Relaxed crystal structures

EuPdTl2 (Cmcm), relaxed in PBE:
{"group": "Cmcm", "cell": {"a": 4.434, "b": 11.015, "c": 8.437}, "sites": [["Eu", "4c", 0, 0.067, 0.25], ["Pd", "4c", 0, 0.7793, 0.25], ["Tl", "8f", 0, 0.3567, 0.0497]]}

CaPdSn2 (Cmcm), relaxed in PBE:
{"group": "Cmcm", "cell": {"a": 4.485, "b": 11.266, "c": 7.533}, "sites": [["Ca", "4c", 0, 0.0697, 0.25], ["Pd", "4c", 0, 0.7964, 0.25], ["Sn", "8f", 0, 0.359, 0.0451]]}

K2PdBi2 (Cmcm), relaxed in PBE:
{"group": "Cmcm", "cell": {"a": 11.517, "b": 7.566, "c": 7.844}, "sites": [["K", "8g", 0.2748, 0.0596, 0.25], ["Pd", "4c", 0, 0.9545, 0.25], ["Bi", "8f", 0, 0.2567, 0.0346]]}

K2PdBi2 (Cmcm), no spin, relaxed in PBE:
{"group": "Cmcm", "cell": {"a": 6.133, "b": 19.212, "c": 6.512}, "sites": [["K", "4c", 0.5, 0.2083, 0.25], ["K", "4c", 0.5, 0.9498, 0.25], ["Pd", "4c", 0, 1.0008, 0.25], ["Bi", "8f", 0, 0.1187, 0.0018]]}

K4PdSn4 (P42/nmc), relaxed in PBE:
{"group": "P4_2/nmc", "origin": 1, "cell": {"a": 9.969, "c": 6.739}, "sites": [["Pd", "2a", 0, 0, 0], ["Sn", "8g", 0, 0.1561, 0.3473], ["K", "8g", 0, 0.3003, 0.8475]]}

Cs4PdAu2 (I-42d), relaxed in PBE:
{"group": "I-42d", "cell": {"a": 10.822, "c": 11.117}, "sites": [["Pd", "4a", 0, 0, 0], ["Au", "8d", 0.6141, 0.25, 0.125], ["Cs", "16e", 0.9316, 0.1856, 0.297]]}

Cs4PdAu4 (I4/mmm), relaxed in PBE:
{"group": "I4/mmm", "cell": {"a": 9.321, "c": 8.122}, "sites": [["Pd", "2a", 0, 0, 0], ["Au", "4e", 0, 0, 0.3266], ["Au", "4d", 0, 0.5, 0.25], ["Cs", "8h", 0.2455, 0.2455, 0]]}

Cs6PdPt2 (Cmcm), relaxed in PBE:
{"group": "Cmcm", "cell": {"a": 17.488, "b": 10.226, "c": 8.362}, "sites": [["Pd", "4c", 0, 0.3347, 0.25], ["Pt", "8g", 0.3324, 0.3377, 0.25], ["Cs", "4c", 0, 0.6709, 0.25], ["Cs", "8g", 0.3323, 0.6676, 0.25], ["Cs", "4a", 0, 0, 0], ["Cs", "8e", 0.3294, 0, 0]]}

Cs6PdPt2 (Immm), relaxed in PBE:
{"group": "Immm", "cell": {"a": 5.886, "b": 17.655, "c": 8.33}, "sites": [["Pd", "2a", 0, 0, 0], ["Pt", "4g", 0, 0.3325, 0], ["Cs", "4j", 0.5, 0, 0.2564], ["Cs", "8l", 0, 0.1693, 0.2533]]}

K6PdPt2 (Immm), no spin, relaxed in PBE:
{"group": "Immm", "cell": {"a": 5.466, "b": 16.396, "c": 7.73}, "sites": [["Pd", "2a", 0, 0, 0], ["Pt", "4g", 0, 0.3331, 0], ["K", "4j", 0.5, 0, 0.2556], ["K", "8l", 0, 0.169, 0.2529]]}

Cs6PdPt2 (P-62m), relaxed in PBE:
{"group": "P-62m", "cell": {"a": 9.08, "c": 5.436}, "sites": [["Pd", "1b", 0, 0, 0.5], ["Pt", "2c", "1/3", "2/3", 0], ["Cs", "3f", 0.2638, 0, 0], ["Cs", "3g", 0.5852, 0, 0.5]]}
